Relaxed structures from a DFT study of interstitial C at the Σ5 (210)[001] symmetric tilt grain boundary in fluorite NiSi2

They can include metastable forms and reference structures, such as a clean host or a free molecule. Learned potentials proposed many of the starting structures, and made any amorphous part.

A periodic cell (CNi84Si168), relaxed in r2SCAN with the first 42 atoms held:
253
Lattice="10.7722 0 0 5.3861 12.0437 0 0 0 25.7388" pbc="T T T"
Si 12.147 4.046 0.102
Si 4.014 4.057 0.12
Ni 2.696 5.966 0.09
Si 9.455 10.068 0.102
Si 12.093 10.079 0.12
Ni 10.775 11.988 0.09
Si 9.263 4.115 0.163
Si 6.57 10.136 0.163
Si 6.797 3.93 0.279
Si 14.876 9.952 0.279
Ni 10.621 0.058 0.409
Ni 7.928 6.08 0.409
Si 1.195 1.73 1.262
Si 4.316 1.717 1.298
Si 9.155 1.817 1.287
Si 12.395 7.739 1.298
Si 6.462 7.84 1.287
Si 9.274 7.751 1.262
Ni 6.696 1.787 1.36
Ni 4.003 7.809 1.36
Ni 10.716 3.628 1.915
Ni 8.023 9.65 1.915
Ni 5.268 3.761 1.99
Ni 13.347 9.783 1.99
Si 3.988 5.501 23.761
Si 6.817 5.533 23.784
Si 9.336 5.643 23.813
Si 12.13 5.596 23.805
Si 12.068 11.523 23.761
Si 9.437 11.618 23.805
Si 14.896 11.555 23.784
Si 6.643 11.665 23.813
Ni 5.478 3.757 24.126
Ni 10.667 3.772 24.136
Ni 7.974 9.794 24.136
Ni 13.557 9.779 24.126
Si 9.615 1.795 24.716
Si 6.922 7.817 24.716
Si 6.573 1.77 24.83
Si 3.88 7.792 24.83
Si 2.765 2.062 25.245
Si 10.844 8.084 25.245
Si 12.135 5.445 2.299
Si 3.98 5.64 2.284
Si 9.439 11.469 2.3
Si 12.06 11.661 2.286
Si 6.717 5.473 2.416
Si 9.367 5.47 2.353
Si 6.677 11.494 2.353
Si 14.795 11.495 2.419
Ni 2.693 1.21 3.009
Ni 10.774 7.229 3.006
Ni 8.146 1.218 3.216
Ni 5.456 7.237 3.215
Si 6.708 2.99 3.594
Si 12.107 3.007 3.643
Si 9.416 9.031 3.639
Si 14.794 9.018 3.582
Si 3.999 3.028 3.683
Si 9.447 3.015 3.73
Si 6.751 9.04 3.725
Si 12.074 9.056 3.673
Ni 2.649 4.867 4.134
Ni 10.726 10.893 4.135
Ni 8.095 4.837 4.191
Ni 5.405 10.863 4.191
Si 1.375 0.587 4.828
Si 4.01 0.606 4.825
Si 9.451 6.609 4.819
Si 12.096 6.63 4.818
Si 6.717 0.584 4.864
Si 9.457 0.578 4.893
Si 4.023 6.604 4.859
Si 6.765 6.597 4.893
Ni 13.447 8.416 5.443
Ni 5.358 2.379 5.475
Ni 10.826 2.377 5.497
Ni 8.133 8.404 5.488
Si 4.012 4.216 5.975
Si 6.723 4.181 5.977
Si 9.439 4.195 5.998
Si 12.138 4.222 5.985
Si 6.754 10.225 5.997
Si 12.097 10.241 5.968
Si 14.809 10.209 5.978
Si 9.439 10.252 5.984
Ni 10.78 5.989 6.621
Ni 8.085 12.017 6.636
Ni 5.373 5.963 6.657
Ni 13.456 11.988 6.655
Si 9.432 1.73 7.241
Si 4.034 7.789 7.224
Si 6.732 7.758 7.224
Si 9.45 7.777 7.249
Si 12.119 7.805 7.233
Si 6.713 1.742 7.263
Si 1.363 1.756 7.267
Si 4.046 1.77 7.285
Ni 8.078 3.553 7.731
Ni 5.403 9.596 7.74
Ni 10.776 9.628 7.747
Ni 2.693 3.603 7.764
Si 6.723 5.314 8.439
Si 9.413 5.351 8.385
Si 12.11 5.378 8.415
Si 6.742 11.39 8.423
Si 9.422 11.401 8.428
Si 14.804 11.351 8.441
Si 4.059 5.347 8.476
Si 12.139 11.376 8.476
Ni 10.768 1.104 9.04
Ni 8.073 7.115 8.999
Ni 13.462 7.164 8.985
Ni 5.389 1.114 9.073
Si 9.409 2.912 9.527
Si 12.094 2.97 9.547
Si 6.765 8.956 9.511
Si 9.388 8.999 9.516
Si 6.759 2.925 9.627
Si 4.029 2.967 9.631
Si 4.061 8.963 9.614
Si 12.107 9 9.612
Ni 5.424 4.707 10.243
Ni 10.718 4.742 10.181
Ni 13.494 10.75 10.226
Ni 8.078 10.784 10.228
Si 4.042 6.5 10.796
Si 12.091 6.568 10.755
Si 6.711 0.425 10.928
Si 9.493 0.388 10.933
Si 1.243 0.473 10.931
Si 4.083 0.514 10.892
Si 6.803 6.409 10.9
Si 9.322 6.513 10.896
Ni 2.586 2.248 11.246
Ni 5.499 8.282 11.225
Ni 10.64 8.312 11.212
Ni 8.156 2.25 11.28
Si 9.228 4.222 11.848
Si 6.549 10.229 11.835
Si 12.187 4.216 11.877
Si 9.564 10.269 11.957
Si 13.383 10.004 12.326
Si 5.234 4.015 12.389
Ni 13.402 6.082 12.556
Si 3.97 8.002 12.894
Si 12.139 8.01 12.912
Ni 5.38 0.047 12.956
Si 9.607 1.903 13.015
Si 4.062 1.962 12.982
Si 6.681 1.991 12.983
Si 6.877 7.902 13.022
Si 1.268 2.097 13.146
Si 9.375 8.089 13.14
Ni 5.549 11.951 13.245
Ni 8.242 5.961 13.284
Si 9.753 4.194 14.147
Si 6.901 4.276 14.126
Si 7.001 10.183 14.147
Si 11.857 10.314 14.148
Si 14.944 10.294 14.107
Ni 12.193 4.274 14.191
Ni 9.48 10.215 14.229
Si 3.837 4.237 14.32
C 2.803 5.801 14.463
Ni 8.167 2.376 14.774
Ni 10.94 8.252 14.841
Ni 5.385 8.371 14.765
Ni 2.807 2.234 14.859
Si 4.099 0.351 15.146
Si 9.495 0.523 15.205
Si 6.72 0.566 15.157
Si 6.792 6.548 15.217
Si 1.356 0.521 15.272
Si 9.455 6.545 15.28
Si 12.135 6.47 15.464
Si 4.133 6.611 15.502
Ni 13.459 10.82 15.87
Ni 5.474 4.762 15.96
Ni 10.71 4.783 16.116
Ni 8.005 10.796 16.074
Si 9.465 9.031 16.45
Si 1.367 2.997 16.48
Si 6.794 2.971 16.54
Si 14.803 9.031 16.535
Si 4.087 2.971 16.576
Si 9.411 2.984 16.611
Si 6.695 9.001 16.585
Si 12.172 8.999 16.58
Ni 5.429 1.133 16.997
Ni 10.755 1.152 17.057
Ni 8.068 7.193 17.055
Ni 13.516 7.225 17.245
Si 4.08 5.395 17.747
Si 9.432 11.445 17.732
Si 12.143 11.42 17.697
Si 14.776 11.442 17.701
Si 6.759 5.404 17.757
Si 9.385 5.422 17.789
Si 12.14 5.429 17.791
Si 6.711 11.449 17.766
Ni 2.714 3.625 18.36
Ni 8.056 3.598 18.41
Ni 5.338 9.658 18.371
Ni 10.787 9.652 18.356
Si 1.341 1.82 18.86
Si 4.069 1.789 18.854
Si 6.708 1.777 18.87
Si 9.428 1.789 18.885
Si 6.719 7.832 18.87
Si 9.423 7.85 18.859
Si 4.048 7.847 18.991
Si 12.121 7.847 18.959
Ni 8.063 0.011 19.509
Ni 2.705 0.055 19.535
Ni 5.395 6.038 19.53
Ni 10.765 6.068 19.552
Si 9.426 4.27 20.142
Si 6.731 10.31 20.114
Si 9.427 10.289 20.143
Si 14.786 10.275 20.147
Si 4.031 4.24 20.175
Si 6.721 4.246 20.152
Si 12.123 4.255 20.156
Si 12.103 10.264 20.17
Ni 5.379 2.407 20.645
Ni 10.764 2.434 20.636
Ni 8.059 8.47 20.622
Ni 13.452 8.459 20.722
Si 6.732 0.634 21.31
Si 1.363 0.691 21.337
Si 9.405 0.654 21.297
Si 4.038 6.662 21.323
Si 6.729 6.677 21.312
Si 9.421 6.716 21.343
Si 4.007 0.671 21.37
Si 12.086 6.696 21.379
Ni 8.079 4.913 21.915
Ni 5.388 10.944 21.895
Ni 10.753 10.923 21.948
Ni 2.678 4.9 21.951
Si 6.745 3.048 22.431
Si 9.404 3.086 22.413
Si 6.708 9.117 22.409
Si 4.044 3.045 22.512
Si 12.084 3.08 22.516
Si 4.066 9.086 22.455
Si 9.387 9.109 22.508
Si 12.111 9.079 22.539
Ni 2.658 1.308 23.139
Ni 8.072 1.263 23.111
Ni 5.384 7.287 23.113
Ni 10.729 7.331 23.137

A periodic cell (CNi84Si168), relaxed in r2SCAN with the first 42 atoms held:
253
Lattice="10.7722 0 0 5.3861 12.0437 0 0 0 25.7388" pbc="T T T"
Si 12.147 4.046 0.102
Si 4.014 4.057 0.12
Ni 2.696 5.966 0.09
Si 9.455 10.068 0.102
Si 12.093 10.079 0.12
Ni 10.775 11.988 0.09
Si 9.263 4.115 0.163
Si 6.57 10.136 0.163
Si 6.797 3.93 0.279
Si 14.876 9.952 0.279
Ni 10.621 0.058 0.409
Ni 7.928 6.08 0.409
Si 1.195 1.73 1.262
Si 4.316 1.717 1.298
Si 9.155 1.817 1.287
Si 12.395 7.739 1.298
Si 6.462 7.84 1.287
Si 9.274 7.751 1.262
Ni 6.696 1.787 1.36
Ni 4.003 7.809 1.36
Ni 10.716 3.628 1.915
Ni 8.023 9.65 1.915
Ni 5.268 3.761 1.99
Ni 13.347 9.783 1.99
Si 3.988 5.501 23.761
Si 6.817 5.533 23.784
Si 9.336 5.643 23.813
Si 12.13 5.596 23.805
Si 12.068 11.523 23.761
Si 9.437 11.618 23.805
Si 14.896 11.555 23.784
Si 6.643 11.665 23.813
Ni 5.478 3.757 24.126
Ni 10.667 3.772 24.136
Ni 7.974 9.794 24.136
Ni 13.557 9.779 24.126
Si 9.615 1.795 24.716
Si 6.922 7.817 24.716
Si 6.573 1.77 24.83
Si 3.88 7.792 24.83
Si 2.765 2.062 25.245
Si 10.844 8.084 25.245
Si 12.139 5.439 2.308
Si 3.982 5.639 2.287
Si 9.449 11.461 2.294
Si 12.06 11.658 2.279
Si 6.72 5.471 2.421
Si 9.37 5.466 2.361
Si 6.678 11.491 2.354
Si 14.799 11.491 2.419
Ni 2.707 1.202 3.008
Ni 10.779 7.222 3.014
Ni 8.142 1.209 3.214
Ni 5.456 7.231 3.216
Si 1.35 3.01 3.619
Si 6.711 2.986 3.596
Si 9.415 9.017 3.642
Si 14.793 9.005 3.591
Si 4.012 3.022 3.692
Si 9.439 3.016 3.709
Si 6.757 9.027 3.729
Si 12.094 9.035 3.688
Ni 2.661 4.86 4.148
Ni 10.736 10.873 4.126
Ni 8.094 4.83 4.2
Ni 5.407 10.851 4.192
Si 1.386 0.576 4.819
Si 4.035 0.595 4.816
Si 9.461 6.592 4.833
Si 12.101 6.616 4.83
Si 6.717 0.567 4.862
Si 9.459 0.565 4.883
Si 4.043 6.588 4.876
Si 6.758 6.583 4.901
Ni 10.834 2.383 5.429
Ni 5.376 2.371 5.489
Ni 8.13 8.376 5.492
Ni 13.466 8.383 5.478
Si 4.029 4.205 5.99
Si 6.738 4.175 6
Si 9.449 4.178 5.998
Si 12.145 4.202 5.991
Si 6.758 10.201 5.996
Si 9.453 10.217 5.974
Si 12.108 10.215 5.961
Si 14.823 10.188 5.988
Ni 10.788 5.965 6.638
Ni 8.114 11.989 6.619
Ni 5.386 5.951 6.679
Ni 13.452 11.967 6.654
Si 9.426 1.739 7.162
Si 1.394 1.755 7.174
Si 4.058 1.745 7.29
Si 6.734 1.732 7.281
Si 6.754 7.734 7.257
Si 9.44 7.741 7.26
Si 12.151 7.748 7.277
Si 4.04 7.753 7.285
Ni 10.788 9.565 7.716
Ni 2.702 3.575 7.77
Ni 8.106 3.553 7.759
Ni 5.419 9.573 7.758
Si 9.453 5.337 8.434
Si 12.118 5.345 8.438
Si 14.802 11.312 8.43
Si 6.774 11.355 8.398
Si 9.467 11.352 8.395
Si 4.081 5.311 8.504
Si 6.737 5.301 8.473
Si 12.117 11.326 8.456
Ni 10.786 1.108 8.858
Ni 5.396 1.086 9.08
Ni 8.092 7.098 9.052
Ni 13.48 7.092 9.084
Si 1.32 2.937 9.546
Si 9.476 2.886 9.523
Si 6.773 8.931 9.549
Si 9.45 8.949 9.533
Si 4.044 2.946 9.635
Si 4.073 8.916 9.645
Si 12.083 8.927 9.598
Si 6.788 2.885 9.651
Ni 8.159 10.738 10.195
Ni 13.425 10.66 10.198
Ni 5.441 4.665 10.264
Ni 10.778 4.729 10.252
Si 1.411 0.539 10.629
Si 9.451 0.328 10.699
Si 6.721 0.369 10.936
Si 4.076 0.516 10.902
Si 4.028 6.393 10.946
Si 9.348 6.482 10.939
Si 12.177 6.516 10.909
Si 6.845 6.331 10.968
Ni 8.231 2.159 11.264
Ni 2.6 2.287 11.269
Ni 5.501 8.181 11.255
Ni 10.689 8.254 11.265
Si 6.49 10.226 11.747
C 5.492 11.774 11.678
Si 9.25 4.152 11.837
Si 9.644 10.27 11.94
Si 12.28 4.242 11.977
Si 5.317 3.928 12.373
Si 13.419 9.993 12.367
Ni 5.396 0.067 12.962
Si 4.048 1.955 13.002
Si 6.738 1.968 12.971
Ni 13.473 6.076 12.982
Si 6.899 7.912 13.024
Si 4.018 8.008 12.964
Si 12.17 8.002 12.986
Si 9.53 1.948 13.108
Si 9.321 8.122 13.133
Si 1.343 2.123 13.215
Ni 8.261 5.883 13.222
Ni 0.092 0.14 13.629
Si 6.857 4.301 14.149
Si 7.006 10.284 14.106
Si 9.709 4.177 14.167
Ni 12.165 4.237 14.246
Si 3.793 4.316 14.18
Ni 9.454 10.27 14.207
Si 11.847 10.329 14.161
Si 14.937 10.362 14.183
Ni 8.077 2.434 14.85
Ni 10.877 8.286 14.837
Ni 5.451 8.447 14.77
Ni 2.864 2.296 14.912
Si 4.104 0.385 15.168
Si 6.699 0.585 15.192
Si 12.168 6.413 15.16
Si 4.015 6.633 15.165
Si 6.795 6.59 15.207
Si 9.434 6.572 15.271
Si 1.404 0.603 15.419
Si 9.426 0.607 15.357
Ni 5.375 4.868 15.897
Ni 13.421 10.84 15.916
Ni 10.694 4.815 16.098
Ni 8.033 10.828 16.099
Si 1.364 3.044 16.485
Si 9.453 9.054 16.466
Si 14.815 9.053 16.504
Si 4.097 3.037 16.601
Si 9.399 3.019 16.636
Si 6.71 3.054 16.554
Si 6.713 9.047 16.587
Si 12.122 9.021 16.56
Ni 5.418 1.17 17.037
Ni 13.492 7.199 17.003
Ni 8.061 7.215 17.05
Ni 10.753 1.218 17.161
Si 4.048 5.445 17.707
Si 6.7 5.459 17.712
Si 12.122 5.46 17.747
Si 12.117 11.445 17.728
Si 14.775 11.47 17.716
Si 9.386 5.458 17.777
Si 6.701 11.473 17.775
Si 9.438 11.47 17.762
Ni 2.704 3.662 18.369
Ni 8.013 3.661 18.392
Ni 5.324 9.675 18.361
Ni 10.776 9.662 18.368
Si 4.045 1.817 18.87
Si 6.709 1.809 18.883
Si 9.391 1.848 18.925
Si 1.348 1.863 18.912
Si 4.007 7.834 18.862
Si 12.133 7.837 18.857
Si 6.708 7.856 18.864
Si 9.411 7.864 18.861
Ni 8.06 0.039 19.52
Ni 2.693 0.065 19.548
Ni 5.364 6.068 19.511
Ni 10.772 6.091 19.543
Si 6.693 4.281 20.15
Si 9.414 4.3 20.129
Si 6.715 10.316 20.118
Si 14.784 10.294 20.14
Si 4.026 4.267 20.168
Si 12.114 4.282 20.156
Si 9.42 10.297 20.152
Si 12.1 10.28 20.163
Ni 5.37 2.428 20.648
Ni 13.453 8.448 20.641
Ni 8.046 8.479 20.622
Ni 10.747 2.471 20.66
Si 6.721 0.648 21.317
Si 1.345 0.707 21.34
Si 9.405 0.669 21.306
Si 4.034 6.675 21.313
Si 6.705 6.692 21.3
Si 9.424 6.731 21.335
Si 4.009 0.678 21.374
Si 12.085 6.705 21.37
Ni 8.069 4.935 21.903
Ni 5.38 10.951 21.903
Ni 2.679 4.91 21.951
Ni 10.756 10.925 21.95
Si 6.745 3.062 22.429
Si 9.388 3.108 22.423
Si 6.701 9.122 22.411
Si 14.823 9.082 22.426
Si 4.038 3.056 22.515
Si 12.083 3.095 22.52
Si 9.383 9.109 22.506
Si 12.121 9.073 22.51
Ni 2.655 1.311 23.137
Ni 8.068 1.27 23.113
Ni 5.376 7.293 23.113
Ni 10.732 7.333 23.136

A periodic cell (CNi84Si168), relaxed in r2SCAN with the first 42 atoms held:
253
Lattice="10.7722 0 0 5.3861 12.0437 0 0 0 25.7388" pbc="T T T"
Si 12.147 4.046 0.102
Si 4.014 4.057 0.12
Ni 2.696 5.966 0.09
Si 9.455 10.068 0.102
Si 12.093 10.079 0.12
Ni 10.775 11.988 0.09
Si 9.263 4.115 0.163
Si 6.57 10.136 0.163
Si 6.797 3.93 0.279
Si 14.876 9.952 0.279
Ni 10.621 0.058 0.409
Ni 7.928 6.08 0.409
Si 1.195 1.73 1.262
Si 4.316 1.717 1.298
Si 9.155 1.817 1.287
Si 12.395 7.739 1.298
Si 6.462 7.84 1.287
Si 9.274 7.751 1.262
Ni 6.696 1.787 1.36
Ni 4.003 7.809 1.36
Ni 10.716 3.628 1.915
Ni 8.023 9.65 1.915
Ni 5.268 3.761 1.99
Ni 13.347 9.783 1.99
Si 3.988 5.501 23.761
Si 6.817 5.533 23.784
Si 9.336 5.643 23.813
Si 12.13 5.596 23.805
Si 12.068 11.523 23.761
Si 9.437 11.618 23.805
Si 14.896 11.555 23.784
Si 6.643 11.665 23.813
Ni 5.478 3.757 24.126
Ni 10.667 3.772 24.136
Ni 7.974 9.794 24.136
Ni 13.557 9.779 24.126
Si 9.615 1.795 24.716
Si 6.922 7.817 24.716
Si 6.573 1.77 24.83
Si 3.88 7.792 24.83
Si 2.765 2.062 25.245
Si 10.844 8.084 25.245
Si 12.135 5.441 2.304
Si 3.98 5.638 2.287
Si 9.443 11.464 2.297
Si 12.056 11.659 2.281
Si 6.715 5.473 2.418
Si 9.367 5.467 2.357
Si 6.673 11.491 2.353
Si 14.792 11.495 2.414
Ni 2.699 1.204 3.004
Ni 10.774 7.223 3.016
Ni 8.14 1.214 3.213
Ni 5.452 7.236 3.217
Si 6.704 2.987 3.596
Si 12.113 3.009 3.627
Si 9.413 9.023 3.64
Si 14.785 9.007 3.594
Si 4 3.027 3.686
Si 9.437 3.019 3.713
Si 6.752 9.034 3.725
Si 12.082 9.043 3.683
Ni 2.65 4.862 4.144
Ni 10.728 10.88 4.128
Ni 8.088 4.832 4.191
Ni 5.396 10.855 4.187
Si 1.373 0.58 4.814
Si 4.017 0.597 4.816
Si 9.449 6.596 4.832
Si 12.087 6.614 4.835
Si 6.705 0.575 4.857
Si 9.447 0.567 4.883
Si 4.028 6.595 4.868
Si 6.761 6.592 4.897
Ni 5.355 2.376 5.481
Ni 10.824 2.383 5.453
Ni 8.133 8.391 5.484
Ni 13.442 8.39 5.481
Si 4.014 4.214 5.988
Si 6.722 4.18 5.986
Si 9.432 4.186 5.996
Si 12.132 4.215 5.992
Si 6.743 10.201 5.988
Si 9.448 10.229 5.981
Si 12.086 10.224 5.968
Si 14.802 10.199 5.975
Ni 10.764 5.968 6.643
Ni 8.09 11.992 6.611
Ni 13.431 11.974 6.647
Ni 5.382 5.957 6.664
Si 9.403 1.735 7.169
Si 1.383 1.759 7.198
Si 6.741 7.751 7.236
Si 6.702 1.737 7.272
Si 4.031 1.755 7.281
Si 4.024 7.743 7.265
Si 9.438 7.767 7.258
Si 12.118 7.76 7.274
Ni 8.074 3.558 7.741
Ni 5.395 9.572 7.739
Ni 2.691 3.591 7.77
Ni 10.772 9.603 7.759
Si 9.414 5.347 8.437
Si 14.79 11.328 8.414
Si 6.75 11.361 8.379
Si 9.41 11.373 8.417
Si 4.082 5.319 8.494
Si 6.727 5.322 8.469
Si 12.076 5.342 8.452
Si 12.121 11.359 8.477
Ni 10.764 1.117 8.892
Ni 8.077 7.122 9.011
Ni 5.353 1.108 9.07
Ni 13.455 7.068 9.057
Si 9.406 2.869 9.479
Si 12.07 2.969 9.533
Si 6.757 2.89 9.644
Si 4.023 8.921 9.568
Si 6.741 8.93 9.555
Si 9.404 8.963 9.566
Si 12.128 8.959 9.586
Si 4.023 2.98 9.654
Ni 8.065 10.746 10.232
Ni 13.485 10.691 10.222
Ni 5.452 4.722 10.277
Ni 10.693 4.741 10.287
Si 1.304 0.505 10.675
Si 9.624 0.228 10.829
Si 6.648 0.312 10.913
Si 4.049 0.518 10.877
Si 4.018 6.441 10.937
Si 6.799 6.518 10.948
Si 12.149 6.518 10.898
Si 9.324 6.561 10.947
Ni 8.186 2.003 11.18
Ni 5.383 8.335 11.242
Ni 10.739 8.319 11.236
Ni 2.548 2.254 11.256
Si 9.316 3.857 11.793
Si 6.297 10.406 11.802
Si 9.623 10.311 11.925
Si 12.229 4.226 11.987
Si 5.328 3.924 12.357
Si 13.376 9.984 12.364
Si 6.747 1.9 12.95
Ni 5.387 0.052 12.973
Si 9.561 1.699 13.006
Si 4.062 1.953 12.974
Ni 13.439 6.067 12.96
Si 3.987 8.002 12.996
Si 12.146 7.983 13.002
Si 6.698 8.159 13.036
Ni 8.171 6.545 13.119
Si 1.347 2.027 13.202
Si 9.529 8.254 13.167
C 8.6 4.705 13.257
Ni 5.584 11.991 13.582
Si 6.963 4.228 14.023
Si 7.075 10.268 14.13
Si 9.924 3.857 14.238
Ni 12.175 4.174 14.248
Si 3.79 4.313 14.155
Ni 9.46 10.295 14.207
Si 11.872 10.342 14.19
Si 14.906 10.32 14.187
Ni 8.153 2.243 14.812
Ni 5.349 8.46 14.844
Ni 2.876 2.274 14.892
Ni 10.963 8.332 14.903
Si 4.111 0.379 15.185
Si 6.7 0.543 15.205
Si 12.196 6.397 15.154
Si 4.044 6.584 15.2
Si 6.799 6.666 15.187
Si 9.51 0.498 15.346
Si 9.437 6.657 15.283
Si 1.431 0.581 15.424
Ni 5.49 4.824 15.818
Ni 13.437 10.832 15.948
Ni 10.699 4.855 16.085
Ni 8.046 10.805 16.128
Si 1.395 3.05 16.49
Si 6.784 2.997 16.499
Si 9.473 9.038 16.493
Si 4.142 3.03 16.562
Si 9.409 3.006 16.608
Si 6.702 9.036 16.605
Si 12.176 9.014 16.625
Si 14.792 9.049 16.574
Ni 5.431 1.162 17.035
Ni 13.52 7.144 17.032
Ni 10.78 1.222 17.142
Ni 8.062 7.227 17.092
Si 4.112 5.408 17.677
Si 6.728 5.444 17.688
Si 12.128 11.441 17.742
Si 14.796 11.473 17.735
Si 12.127 5.438 17.76
Si 9.396 5.459 17.777
Si 6.715 11.466 17.794
Si 9.459 11.459 17.776
Ni 2.741 3.649 18.35
Ni 8.034 3.642 18.366
Ni 5.332 9.676 18.391
Ni 10.798 9.652 18.393
Si 4.067 1.806 18.865
Si 6.722 1.805 18.879
Si 9.409 1.834 18.915
Si 1.377 1.854 18.904
Si 4.027 7.817 18.884
Si 12.147 7.809 18.877
Si 6.717 7.855 18.886
Si 9.421 7.86 18.886
Ni 8.069 0.034 19.527
Ni 5.387 6.051 19.502
Ni 2.711 0.055 19.556
Ni 10.776 6.078 19.556
Si 6.715 4.267 20.134
Si 9.419 4.288 20.12
Si 12.134 4.275 20.145
Si 6.729 10.309 20.134
Si 4.038 4.261 20.165
Si 9.432 10.286 20.166
Si 12.115 10.275 20.184
Si 14.787 10.289 20.159
Ni 5.383 2.425 20.646
Ni 10.765 2.465 20.647
Ni 8.056 8.474 20.643
Ni 13.463 8.436 20.653
Si 6.729 0.646 21.32
Si 1.356 0.702 21.343
Si 9.415 0.669 21.309
Si 4.045 6.66 21.308
Si 6.717 6.681 21.298
Si 9.429 6.721 21.343
Si 4.019 0.679 21.378
Si 12.09 6.697 21.379
Ni 2.684 4.903 21.949
Ni 8.075 4.923 21.9
Ni 5.385 10.951 21.91
Ni 10.761 10.925 21.958
Si 6.749 3.06 22.43
Si 9.4 3.102 22.416
Si 6.704 9.12 22.417
Si 14.83 9.079 22.434
Si 4.046 3.052 22.511
Si 12.088 3.092 22.52
Si 9.389 9.108 22.517
Si 12.123 9.069 22.517
Ni 2.659 1.311 23.139
Ni 8.073 1.27 23.112
Ni 5.38 7.288 23.109
Ni 10.735 7.331 23.14
